Relaxed structures from a DFT study of atomic N adsorbed on Co/Si-terminated CoSi(100) precovered with 9.4 SiCl per nm²

They can include metastable forms and reference structures, such as a clean host or a free molecule. Learned potentials proposed many of the starting structures, and made any amorphous part.

A slab (Cl11Co48NSi59), relaxed in rev-vdW-DF2 with the first 48 atoms held:
119
Lattice="12.4992 0 0 -3.1248 9.3744 0 0 0 25" pbc="T T F"
Co 0 2.219 6
Co 6.25 2.219 6
Co 3.125 5.344 6
Co 9.374 5.344 6
Co 0 8.469 6
Co 6.25 8.469 6
Si 0.983 0 6.055
Si 7.232 0 6.055
Si 4.107 3.125 6.055
Si 10.357 3.125 6.055
Si 0.983 6.25 6.055
Si 7.232 6.25 6.055
Si 4.687 0.58 6.874
Si 10.937 0.58 6.874
Co 2.468 1.562 6.929
Co 8.718 1.562 6.929
Si 1.562 3.704 6.874
Si 7.812 3.704 6.874
Co -0.657 4.687 6.929
Co 5.593 4.687 6.929
Si -1.562 6.829 6.874
Si 4.687 6.829 6.874
Co 2.468 7.812 6.929
Co 8.718 7.812 6.929
Co 4.687 2.468 8.21
Co 10.937 2.468 8.21
Co 1.562 5.593 8.21
Co 7.812 5.593 8.21
Co -1.562 8.718 8.21
Co 4.687 8.718 8.21
Si 0.58 1.562 8.264
Si 6.829 1.562 8.264
Si 3.704 4.687 8.264
Si 9.954 4.687 8.264
Si 0.58 7.812 8.264
Si 6.829 7.812 8.264
Co 5.344 0 9.139
Co 11.594 0 9.139
Si 3.125 0.983 9.084
Si 9.374 0.983 9.084
Co 2.219 3.125 9.139
Co 8.469 3.125 9.139
Si 0 4.107 9.084
Si 6.25 4.107 9.084
Co -0.906 6.25 9.139
Co 5.344 6.25 9.139
Si 3.125 7.232 9.084
Si 9.374 7.232 9.084
Co -0.01 2.208 10.418
Co 6.242 2.205 10.441
Co 9.384 5.318 10.42
Co -0.004 8.469 10.423
Co 6.247 8.475 10.419
Si 0.99 0.005 10.476
Si 4.111 3.139 10.497
Si 10.352 3.115 10.493
Co 3.136 5.354 10.451
Si 7.244 6.227 10.469
Si 0.981 6.253 10.482
Si 4.102 9.364 10.496
Si 4.693 0.614 11.293
Si 10.956 0.585 11.288
Co 2.495 1.559 11.328
Si 7.805 3.642 11.311
Si 1.561 3.691 11.278
Si -1.556 6.821 11.288
Si 4.714 6.827 11.291
Co 8.783 7.796 11.294
Co 8.72 1.529 11.38
Co -0.661 4.667 11.368
Co 5.587 4.689 11.362
Co 2.486 7.81 11.373
Co 1.46 5.519 12.615
Co 7.902 5.508 12.593
Si 6.935 7.846 12.571
Si 0.567 1.589 12.672
Co 10.941 2.454 12.697
Co 4.722 2.581 12.723
Si 9.959 4.648 12.7
Si 0.538 7.85 12.688
Co 4.718 8.647 12.717
Co -1.561 8.725 12.668
Si 6.819 1.479 12.757
Si 3.647 4.717 12.82
Si 9.44 0.815 13.533
Si 3.165 0.854 13.459
Co 2.211 3.053 13.508
Si 6.345 4.053 13.51
Co -0.967 6.235 13.536
Si 9.399 7.116 13.523
Co 2.151 9.332 13.497
Co 8.534 9.31 13.534
Si 0.055 3.956 13.61
Co 5.704 6.297 13.569
Si 2.987 7.228 13.571
Co 8.441 2.895 13.692
N 3.952 5.875 14.101
Si 0.941 6.362 14.68
Si 1.05 0.03 14.87
Si 10.372 3.061 14.874
Si 7.482 6.231 14.863
Si 5.468 8.104 14.921
Si 4.07 3.002 15.02
Si 1.745 2.152 15.445
Si -1.465 5.175 15.396
Si 5.275 1.062 15.465
Si 7.379 2.236 15.513
Si 7.713 8.585 15.476
Cl 10.962 1.959 16.541
Cl -1.41 8.292 16.505
Cl 4.457 4.287 16.616
Cl 7.696 5.151 16.635
Cl 1.593 6.11 16.601
Cl 4.395 7.919 16.671
Cl 4.814 0.357 17.372
Cl 7.936 2.046 17.502
Cl 1.616 2.599 17.453
Cl -1.415 5.264 17.461
Cl 7.982 8.424 17.537

A slab (Cl11Co48NSi59), relaxed in rev-vdW-DF2 with the first 48 atoms held:
119
Lattice="12.4992 0 0 -3.1248 9.3744 0 0 0 25" pbc="T T F"
Co 0 2.219 6
Co 6.25 2.219 6
Co 3.125 5.344 6
Co 9.374 5.344 6
Co 0 8.469 6
Co 6.25 8.469 6
Si 0.983 0 6.055
Si 7.232 0 6.055
Si 4.107 3.125 6.055
Si 10.357 3.125 6.055
Si 0.983 6.25 6.055
Si 7.232 6.25 6.055
Si 4.687 0.58 6.874
Si 10.937 0.58 6.874
Co 2.468 1.562 6.929
Co 8.718 1.562 6.929
Si 1.562 3.704 6.874
Si 7.812 3.704 6.874
Co -0.657 4.687 6.929
Co 5.593 4.687 6.929
Si -1.562 6.829 6.874
Si 4.687 6.829 6.874
Co 2.468 7.812 6.929
Co 8.718 7.812 6.929
Co 4.687 2.468 8.21
Co 10.937 2.468 8.21
Co 1.562 5.593 8.21
Co 7.812 5.593 8.21
Co -1.562 8.718 8.21
Co 4.687 8.718 8.21
Si 0.58 1.562 8.264
Si 6.829 1.562 8.264
Si 3.704 4.687 8.264
Si 9.954 4.687 8.264
Si 0.58 7.812 8.264
Si 6.829 7.812 8.264
Co 5.344 0 9.139
Co 11.594 0 9.139
Si 3.125 0.983 9.084
Si 9.374 0.983 9.084
Co 2.219 3.125 9.139
Co 8.469 3.125 9.139
Si 0 4.107 9.084
Si 6.25 4.107 9.084
Co -0.906 6.25 9.139
Co 5.344 6.25 9.139
Si 3.125 7.232 9.084
Si 9.374 7.232 9.084
Co -0.004 2.202 10.428
Co 6.239 2.204 10.427
Co 3.131 5.344 10.448
Co 9.389 5.335 10.42
Co 0.001 8.476 10.437
Co 6.263 8.47 10.416
Si 0.99 0.002 10.492
Si 4.107 3.128 10.489
Si 10.358 3.116 10.49
Si 0.973 6.259 10.484
Si 7.245 6.251 10.481
Si 4.11 9.367 10.472
Si 4.702 0.597 11.3
Si 10.949 0.58 11.296
Co 8.732 1.54 11.348
Si 1.563 3.684 11.277
Si 7.816 3.667 11.294
Co 5.587 4.675 11.347
Si -1.558 6.846 11.282
Si 4.718 6.811 11.273
Co 8.761 7.814 11.341
Co 2.508 1.552 11.356
Co -0.661 4.663 11.364
Co 2.468 7.814 11.352
Co 1.45 5.513 12.618
Co 7.911 5.532 12.597
Co 4.735 8.655 12.619
Si 0.573 1.563 12.693
Si 6.821 1.563 12.669
Co 10.949 2.445 12.703
Co 4.712 2.544 12.723
Si 9.964 4.665 12.703
Si 6.885 7.849 12.665
Co -1.531 8.746 12.699
Si 3.645 4.693 12.793
Si 0.581 7.828 12.781
Si 3.207 0.844 13.5
Si 9.391 0.839 13.52
Co 2.208 3.061 13.527
Si 6.353 4.029 13.482
Co 5.663 6.214 13.511
Co -0.994 6.266 13.472
Si 9.409 7.11 13.538
Si 3.007 7.184 13.486
Co 8.442 2.974 13.626
Si 0.049 3.895 13.583
Co 2.277 9.326 13.566
Co 8.464 9.322 13.589
N 3.953 5.862 14.084
Si 0.866 5.948 14.719
Si 4.302 9.102 14.821
Si 10.345 3.077 14.868
Si 7.398 6.09 14.859
Si -2.05 9.371 14.883
Si 4.086 3.032 15.007
Si -1.386 5.171 15.398
Si 7.89 8.26 15.422
Si 5.274 1.106 15.516
Si 7.585 2.029 15.518
Si 1.81 2.101 15.465
Cl 11.009 1.98 16.502
Cl 1.733 6.267 16.536
Cl 4.63 7.908 16.492
Cl -1.361 8.268 16.52
Cl 4.506 4.286 16.611
Cl 7.791 5.053 16.619
Cl 4.89 0.348 17.408
Cl 1.669 2.57 17.468
Cl -1.31 5.245 17.47
Cl 7.969 8.382 17.486
Cl 8.013 2.003 17.557

A slab (Cl11Co48Si59), relaxed in rev-vdW-DF2 with the first 48 atoms held:
118
Lattice="12.4992 0 0 -3.1248 9.3744 0 0 0 25" pbc="T T F"
Co 0 2.219 6
Co 6.25 2.219 6
Co 3.125 5.344 6
Co 9.374 5.344 6
Co 0 8.469 6
Co 6.25 8.469 6
Si 0.983 0 6.055
Si 7.232 0 6.055
Si 4.107 3.125 6.055
Si 10.357 3.125 6.055
Si 0.983 6.25 6.055
Si 7.232 6.25 6.055
Si 4.687 0.58 6.874
Si 10.937 0.58 6.874
Co 2.468 1.562 6.929
Co 8.718 1.562 6.929
Si 1.562 3.704 6.874
Si 7.812 3.704 6.874
Co -0.657 4.687 6.929
Co 5.593 4.687 6.929
Si -1.562 6.829 6.874
Si 4.687 6.829 6.874
Co 2.468 7.812 6.929
Co 8.718 7.812 6.929
Co 4.687 2.468 8.21
Co 10.937 2.468 8.21
Co 1.562 5.593 8.21
Co 7.812 5.593 8.21
Co -1.562 8.718 8.21
Co 4.687 8.718 8.21
Si 0.58 1.562 8.264
Si 6.829 1.562 8.264
Si 3.704 4.687 8.264
Si 9.954 4.687 8.264
Si 0.58 7.812 8.264
Si 6.829 7.812 8.264
Co 5.344 0 9.139
Co 11.594 0 9.139
Si 3.125 0.983 9.084
Si 9.374 0.983 9.084
Co 2.219 3.125 9.139
Co 8.469 3.125 9.139
Si 0 4.107 9.084
Si 6.25 4.107 9.084
Co -0.906 6.25 9.139
Co 5.344 6.25 9.139
Si 3.125 7.232 9.084
Si 9.374 7.232 9.084
Co -0.012 2.226 10.427
Co 6.256 2.191 10.428
Co 3.131 5.348 10.42
Co 9.381 5.316 10.433
Co -0.019 8.471 10.405
Co 6.249 8.473 10.413
Si 0.975 0.015 10.479
Si 7.231 0 10.486
Si 4.111 3.128 10.494
Si 10.349 3.125 10.509
Si 0.986 6.242 10.496
Si 7.247 6.215 10.474
Si 4.694 0.579 11.29
Si 10.946 0.587 11.299
Co 2.482 1.562 11.338
Si 7.796 3.64 11.328
Si 1.575 3.721 11.291
Co 5.603 4.674 11.329
Si -1.561 6.821 11.296
Si 4.702 6.833 11.264
Co 8.76 7.787 11.311
Co 8.719 1.534 11.388
Co -0.631 4.682 11.388
Co 2.488 7.816 11.362
Co 4.729 2.439 12.64
Si 6.885 7.816 12.574
Si 0.504 7.88 12.588
Si 0.56 1.622 12.673
Co 10.95 2.48 12.71
Si 9.97 4.672 12.716
Co 7.879 5.503 12.651
Co 1.596 5.593 12.659
Co -1.588 8.741 12.66
Co 4.716 8.68 12.694
Si 6.808 1.433 12.808
Si 3.748 4.749 12.771
Si 9.432 0.82 13.538
Si 3.139 0.863 13.501
Co 2.275 3.117 13.488
Si 6.239 4.047 13.51
Co 5.43 6.281 13.485
Si 3.209 7.106 13.492
Si 9.402 7.11 13.526
Co 8.503 9.296 13.542
Si 0.102 4.049 13.64
Co -0.88 6.266 13.571
Co 2.092 9.233 13.624
Co 8.429 2.902 13.688
Si 1.132 6.941 14.677
Si 7.303 6.193 14.81
Si 1.005 0.073 14.871
Si 4.08 3.114 14.941
Si 10.35 3.074 14.888
Si 5.337 8.05 14.916
Si 1.648 2.237 15.379
Si -1.405 5.173 15.394
Si 7.622 8.511 15.43
Si 5.241 1.166 15.49
Si 7.336 2.363 15.528
Cl 10.944 1.961 16.547
Cl 4.241 4.544 16.454
Cl -1.465 8.392 16.54
Cl 7.527 5.12 16.601
Cl 1.487 6.45 16.644
Cl 4.349 8.043 16.731
Cl 4.752 0.57 17.426
Cl 1.611 2.705 17.383
Cl 7.928 2.076 17.501
Cl -1.435 5.304 17.454
Cl 7.897 8.375 17.488
